Relaxed structures: amorphous Si37Mg36Al27 oxide

A learned potential made each cell by melting and quenching, and set its density. DFT then relaxed only the atoms.

A cell of the glass (Al8Mg11O47Si12), relaxed in r2SCAN:
78
Lattice="9.975 0 0 0 9.975 0 0 0 9.975" pbc="T T T"
O 4.728 7.164 0.035
O 2.773 8.898 0.628
O 9.563 1.476 0.843
O 8.997 4.03 0.847
O 6.348 9.694 0.94
Si 5.947 1.286 1.359
O 7.158 6.94 1.428
Al 3.762 7.738 1.448
Si 3.022 4.955 1.506
Mg 8.862 5.932 1.526
Si 8.762 2.657 1.661
O 7.222 2.112 2.027
O 4.601 4.587 2.03
O 2.771 6.449 2.046
O 4.65 1.249 2.242
O 2.169 3.756 2.181
Al 6.581 8.426 2.214
O 4.883 8.073 2.76
Mg 3.156 2.179 2.904
O 9.861 5.633 3.097
O 9.26 2.807 3.175
O 7.418 9.25 3.416
Mg 0.867 3.791 3.63
Si 4.937 4.416 3.62
O 6.58 4.424 3.973
O 1.719 1.992 4.231
Mg 7.666 2.537 4.234
O 4.298 3.11 4.264
O 4.247 5.671 4.434
Al 4.793 7.473 4.44
Si 9.961 6.174 4.581
O 6.508 6.968 4.635
O 0 7.772 4.77
Al 6.809 9.47 4.979
O 1.311 5.352 5.134
Si 7.052 5.563 5.149
O 6.547 1.249 5.198
O 3.111 7.666 5.275
O 8.658 5.595 5.396
O 5.199 8.91 5.546
Mg 4.773 1.856 5.634
Al 2.885 5.944 5.633
Si 1.66 1.303 5.662
O 0.674 0.039 5.861
O 3.162 0.699 5.994
O 8.61 2.711 6.034
Si 9.684 8.727 6.051
O 8.158 9.312 6.163
Al 3.594 8.989 6.319
O 6.494 5.021 6.533
O 1.232 2.444 6.766
Mg 7.613 1.177 6.87
Si 9.698 2.866 7.194
O 3.499 5.624 7.202
O 4.922 2.636 7.43
O 0.033 7.864 7.371
Mg 5.028 4.533 7.724
O 6.131 0.422 7.97
O 9.619 4.245 8.004
Mg 7.805 5.151 7.993
O 3.074 8.585 7.985
O 9.115 1.632 8.213
Si 5.124 1.544 8.587
O 7.445 7.193 8.719
Mg 3.189 6.627 8.802
Al 9.188 7.664 8.888
O 1.228 0.313 9.044
O 3.71 0.912 9.036
Mg 6.835 9.058 9.131
O 6.274 4.86 9.191
Si 2.705 9.653 9.204
Si 9.698 0.689 9.432
O 8.802 9.324 9.426
Mg 0.607 4.7 9.673
O 5.801 2.106 9.929
O 2.627 4.987 9.891
O 9.889 6.499 9.916
Al 6.297 6.374 9.953

A cell of the glass (Al8Mg12O48Si12), relaxed in r2SCAN:
80
Lattice="10.048 0 0 0 10.048 0 0 0 10.048" pbc="T T T"
O 7.506 0.723 0.025
O 2.008 2.695 0.113
O 5.105 9.678 0.17
O 8.142 5.762 0.479
Mg 3.208 9.749 0.771
Mg 7.507 2.61 1.121
Mg 2.276 6.485 1.052
O 3.387 4.603 1.226
Si 0.032 0.765 1.543
O 3.514 7.927 1.468
O 5.955 7.076 1.681
O 9.5 2.24 1.786
O 1.664 0.544 1.939
Al 7.193 5.871 1.902
O 6.399 4.285 2.015
Mg 2.055 2.485 2.179
O 0.779 6.928 2.21
Al 4.69 4.16 2.374
Al 4.942 8.181 2.627
O 9.401 9.747 2.578
O 6.56 1.487 2.75
O 4.092 2.494 2.789
O 4.355 9.9 2.915
Mg 1.125 8.895 3.137
Si 5.073 1.278 3.277
O 8.275 6.42 3.358
Mg 7.755 0.165 3.532
Si 9.987 6.488 3.504
O 4.241 5.103 3.756
O 6.532 8.665 3.766
O 0.356 4.987 4.021
O 4.052 7.694 4.229
O 1.514 2.611 4.377
O 0.288 7.687 4.528
Al 7.272 7.35 4.631
O 2.3 10.018 4.608
Si 4.45 6.2 4.881
Al 3.958 9.42 4.918
O 4.975 0.991 4.954
Si 0.7 3.909 5.171
Si 1.637 1.234 5.356
O 6.006 6.385 5.367
O 0.092 0.618 5.556
O 7.609 1.226 5.609
O 9.398 3.167 5.706
O 8.166 7.822 6.058
Si 9.027 1.683 6.232
O 3.769 5.788 6.288
Mg 0.058 8.528 6.27
Al 5.998 1.47 6.392
O 1.589 4.465 6.365
O 3.987 9.082 6.616
O 2.237 1.762 6.744
Mg 3.421 3.555 6.683
O 5.403 3.032 6.894
O 1.649 7.947 7.207
Mg 5.203 6.569 7.44
Mg 2.13 6.039 7.578
Si 7.925 7.62 7.683
O 9.312 1.473 7.796
Si 2.999 8.647 7.836
O 6.168 0.609 7.88
O 8.382 6.06 7.97
O 8.973 8.77 8.158
O 6.466 7.831 8.269
Al 5.603 3.538 8.636
O 3.748 3.944 8.595
O 3.745 7.38 8.589
Mg 1.467 1.364 8.721
O 5.958 5.335 8.83
O 2.617 9.819 8.892
Al 8.777 0.265 8.974
O 7.546 3.554 9.119
Si 7.611 5.172 9.131
Si 5.966 0.763 9.48
O 1.793 5.402 9.466
Si 2.709 4.115 9.824
O 5.422 2.251 9.873
Mg 5.227 7.723 9.931
O 0.117 0.39 10.006

A cell of the glass (Al10Mg11O48Si11), relaxed in r2SCAN:
80
Lattice="10.0149 0 0 0 10.0149 0 0 0 10.0149" pbc="T T T"
O 0.25 8.484 0.045
O 7.906 6.165 0.165
O 5.075 9.024 0.186
O 2.729 7.409 0.318
Mg 3.095 5.396 0.371
O 4.369 1.677 0.554
O 6.841 2.94 0.663
Si 1.567 8.377 0.911
O 2.112 9.962 0.991
O 9.794 2.362 1.151
O 7.162 0.073 1.388
O 2.152 4.247 1.637
Al 0.832 1.076 1.806
Al 8.201 3.042 1.751
Si 7.744 6.148 1.783
O 6.179 6.697 1.965
Mg 3.979 0.644 2.244
O 8.027 4.661 2.323
O 8.757 7.167 2.432
O 1.36 7.918 2.424
O 2.171 1.814 2.682
O 9.776 9.995 2.653
Al 8.039 0.315 2.849
Si 2.156 3.422 3.013
O 4.668 8.857 3.031
Si 5.206 7.336 3.087
O 7.857 2.033 3.27
Al 9.777 8.24 3.297
O 3.939 6.368 3.405
O 4.737 1.282 3.961
O 0.85 3.684 3.96
O 3.446 3.673 4.007
Mg 2.433 7.531 4.006
O 7.959 9.049 4.035
O 6.077 7.12 4.509
Si 4.437 2.607 4.827
Al 7.396 2.842 4.814
O 5.789 3.583 4.769
O 0.592 7.73 4.755
Mg 4.802 5.329 4.879
Mg 4.782 9.629 4.979
Si 7.222 8.128 5.182
O 8.593 4.068 5.297
Si 0.187 3.9 5.414
O 3.413 8.364 5.531
O 8.307 7.243 5.885
O 0.75 5.274 6.104
O 6.375 9.185 6.072
Al 10.012 6.955 6.236
O 7.424 1.978 6.328
O 3.882 2.234 6.26
O 1.761 0.108 6.472
O 0.33 2.668 6.49
O 4.194 5.207 6.73
Si 2.504 8.765 6.801
O 1.536 7.507 7.184
Mg 7.369 0.348 7.319
Mg 8.284 3.427 7.279
Mg 2.328 5.703 7.31
Al 0.736 1.159 7.354
O 9.385 0.08 7.8
Mg 3.213 3.094 7.834
O 7.105 5.12 7.849
Al 5.342 5.066 8.076
O 9.262 6.862 8.09
O 3.441 8.977 8.168
O 1.781 1.815 8.676
O 5.048 3.411 8.743
Al 9.189 8.571 8.74
O 9.264 4.254 8.813
O 2.288 4.544 8.825
Si 8.395 5.629 8.765
O 6.314 1.015 9.019
O 7.468 8.815 9.004
O 4.679 6.205 9.223
Mg 3.135 0.578 9.409
Al 4.154 7.838 9.361
Mg 0.881 3.477 9.734
Si 5.654 2.34 9.821
Si 6.54 9.665 10.001

A cell of the glass (Al8Mg12O48Si12), relaxed in r2SCAN:
80
Lattice="10.048 0 0 0 10.048 0 0 0 10.048" pbc="T T T"
O 8.419 0.006 0.163
O 6.206 6.613 0.225
O 3.694 1.651 0.323
Al 2.042 2.229 0.339
O 5.904 4.063 0.509
O 0.725 1.168 0.613
Al 10.035 6.165 0.647
Si 6.942 0.411 0.704
Al 5.271 2.383 0.903
O 6.368 8.93 0.951
O 2.448 3.761 1.245
O 3.928 7.874 1.228
Si 5.496 7.608 1.357
O 1.471 6.625 1.478
Mg 10.039 9.785 1.602
O 8.683 5.963 1.668
O 6.584 1.422 1.92
Mg 6.917 5.201 2.032
Al 2.565 7.687 2.32
O 4.613 2.875 2.572
Si 3.036 3.248 2.689
O 5.926 6.904 2.723
O 1.727 9.244 2.703
O 8.909 8.733 2.784
O 2.267 1.838 2.994
Mg 9.087 6.792 3.383
Mg 5.493 1.104 3.591
O 7.375 4.192 3.625
Si 2.38 0.362 3.689
O 2.726 4.361 3.822
O 3.349 6.977 3.757
O 6.49 9.496 3.889
O 3.889 9.975 3.985
Si 8.004 9.048 4.119
Mg 5.101 8.12 4.258
O 9.677 2.546 4.51
Si 3.44 5.586 4.628
Al 8.853 4.047 4.656
O 9.88 5.504 4.67
Al 6.202 3.958 4.944
O 8.009 7.591 4.853
O 8.803 0.115 4.973
O 1.423 0.56 5.043
O 4.936 5.136 5
O 5.525 2.301 5.186
Si 9.911 1.204 5.35
O 7.685 4.157 6.044
O 2.577 5.942 5.979
Al 0.819 5.785 6.129
O 5.149 7.715 6.179
Mg 8.095 6.926 6.643
O 6.061 0.198 6.73
Si 5.31 1.652 6.698
O 10.005 1.398 6.926
O 0.392 4.402 7.047
O 0.049 7.174 6.983
Mg 1.884 0.975 7.159
O 3.812 1.315 7.246
Si 5.791 8.727 7.277
O 6.038 2.741 7.626
Mg 3.75 6.94 7.574
Al 7.497 3.641 7.736
O 7.219 8.166 7.839
O 1.027 9.456 8.247
Si 0.758 7.868 8.339
O 6.982 5.209 8.355
O 4.646 8.674 8.428
Si 0.316 3.75 8.494
O 2.083 7.002 8.619
O 1.513 2.646 8.706
O 8.882 3.051 8.68
Mg 9.729 0.984 8.932
O 4.259 5.463 8.919
Mg 4.31 0.416 9.032
Si 5.765 5.247 9.419
O 9.697 7.544 9.57
O 6.032 1.155 9.658
O 0.563 4.867 9.66
Mg 7.783 8.056 9.696
Mg 2.534 5.546 10.006

A cell of the glass (Al8Mg11O47Si12), relaxed in r2SCAN:
78
Lattice="9.975 0 0 0 9.975 0 0 0 9.975" pbc="T T T"
Al 7.92 7.931 0.029
O 3.224 1.838 0.319
O 2.223 9.458 0.455
O 5.252 4.677 0.57
O 2.731 4.932 0.622
O 0.506 1.363 0.896
Al 6.961 4.771 0.859
O 7.316 6.517 1.043
O 1.533 7.273 1.036
O 0.06 5.126 1.119
O 4.94 9.41 1.073
Si 2.073 0.962 1.153
Si 1.539 5.676 1.4
Mg 4.084 3.423 1.526
O 7.697 8.86 1.665
Mg 3.504 8.183 1.783
Mg 6.154 0.277 2.266
Mg 9.138 0.136 2.362
O 5.313 2.15 2.37
O 7.456 4.192 2.479
Al 7.201 7.387 2.572
O 2.415 0.822 2.699
O 7.721 1.235 3.018
O 1.834 5.692 2.994
Al 6.79 2.717 3.104
Mg 9.108 4.959 3.241
O 5.611 7.552 3.219
O 3.249 3.462 3.348
O 8.507 6.825 3.653
O 3.24 8.327 3.731
Mg 3.958 1.612 3.836
O 0.005 8.976 3.793
Si 2.238 4.485 4.042
O 5.248 0.027 4.148
O 0.704 3.779 4.104
Mg 1.797 9.559 4.226
Si 4.765 8.44 4.321
Si 9.062 7.983 4.735
O 6.516 2.769 4.846
Mg 7.484 0.838 5.093
O 9.317 1.58 5.226
O 7.777 8.788 5.291
Si 9.862 3.035 5.359
O 8.668 4.185 5.392
O 2.755 5.056 5.445
O 2.353 0.827 5.586
O 4.925 7.864 5.832
Si 7.074 3.898 5.902
O 6.243 5.222 5.926
O 9.884 7.286 5.942
Mg 4.496 5.918 6.212
O 1.066 2.985 6.535
Mg 6.445 8.704 6.803
O 6.656 0.643 6.939
Si 1.802 1.517 6.911
O 7.291 3.124 7.303
Mg 2.214 4.479 7.299
Al 0.176 6.868 7.597
O 3.126 2.123 7.729
O 3.816 5.322 7.945
O 0.86 0.816 8.012
Si 6.921 1.756 8.072
O 0.567 5.203 8.104
O 1.427 7.842 8.349
O 4.199 9.777 8.598
Si 4.051 1.409 8.87
O 8.845 6.861 8.866
O 5.53 2.023 8.952
O 6.479 8.419 8.951
O 8.076 1.262 9.093
Al 9.698 0.822 9.32
Al 9.318 5.151 9.395
O 7.987 4.158 9.629
Al 4.1 5.598 9.597
Si 4.997 8.73 9.599
Si 1.18 8.355 9.817
O 4.188 7.342 9.929
O 9.644 9.048 9.945

A cell of the glass (Al8Mg11O47Si12), relaxed in r2SCAN:
78
Lattice="9.975 0 0 0 9.975 0 0 0 9.975" pbc="T T T"
O 8.112 5.097 0.128
Si 0 2.366 0.327
O 8.597 8.576 0.309
O 1.455 3.044 0.442
Al 1.84 6.914 0.665
O 6.018 6.552 0.814
O 1.268 8.6 0.753
O 4.268 0.202 0.939
O 3.431 7.385 1.32
O 8.929 2.511 1.535
O 4.017 4.832 1.535
Al 7.362 5.647 1.573
Si 4.634 6.333 1.684
Mg 2.226 4.095 1.821
O 1.161 5.774 1.77
O 6.482 9.078 1.816
Al 8.114 8.591 2.034
Si 5.395 0.242 2.17
Mg 2.868 9.203 2.169
O 6.081 1.695 2.327
O 8.42 6.85 2.405
Al 7.536 2.587 2.575
O 7.061 4.32 2.728
Al 0.102 6.388 3.034
O 9.106 9.638 2.955
O 5.088 6.359 3.231
O 1.681 0.315 3.393
Mg 4.58 4.269 3.422
O 4.433 9.814 3.407
O 2.757 3.312 3.551
O 0.912 7.828 3.602
Si 0.408 9.343 3.902
O 9.85 5.082 4.118
Al 2.179 1.783 4.274
O 7.763 2.465 4.412
Mg 8.07 4.527 4.481
O 0.744 2.378 5.033
Mg 1.313 4.195 4.95
O 7.01 9.793 5.031
Mg 5.589 6.583 5.052
O 4.672 4.756 5.331
Mg 4.862 9.925 5.331
O 7.516 6.186 5.418
Si 7.282 1.338 5.478
O 0.046 9.562 5.471
O 3.282 1.319 5.613
O 4.8 8.063 6.087
O 5.953 1.708 6.348
Mg 8.34 9.042 6.364
Mg 0.283 1.296 6.518
O 2.19 4.751 6.6
Si 3.817 4.648 6.695
O 9.892 6.642 6.766
O 8.272 1.171 6.869
Si 8.26 6.324 6.854
Si 3.18 1.834 7.181
O 2.456 7.747 7.152
Si 4.06 7.51 7.415
O 3.993 3.238 7.504
O 8.126 4.84 7.482
O 1.658 2.091 7.633
O 4.349 5.909 7.595
O 7.629 7.607 7.599
Si 1.038 7.29 7.765
O 3.821 0.66 8.026
Al 6.755 1.532 7.961
O 0.309 8.685 8.283
Mg 1.455 3.907 8.432
O 4.64 8.15 8.79
O 6.391 0.125 8.899
O 6.901 2.97 8.883
O 9.49 3.224 8.931
Si 8.063 4.057 8.911
O 1.387 6.283 9.025
Al 4.678 9.857 9.246
Mg 6.77 8.083 9.353
O 0.049 0.816 9.822
Si 0.049 9.191 9.822
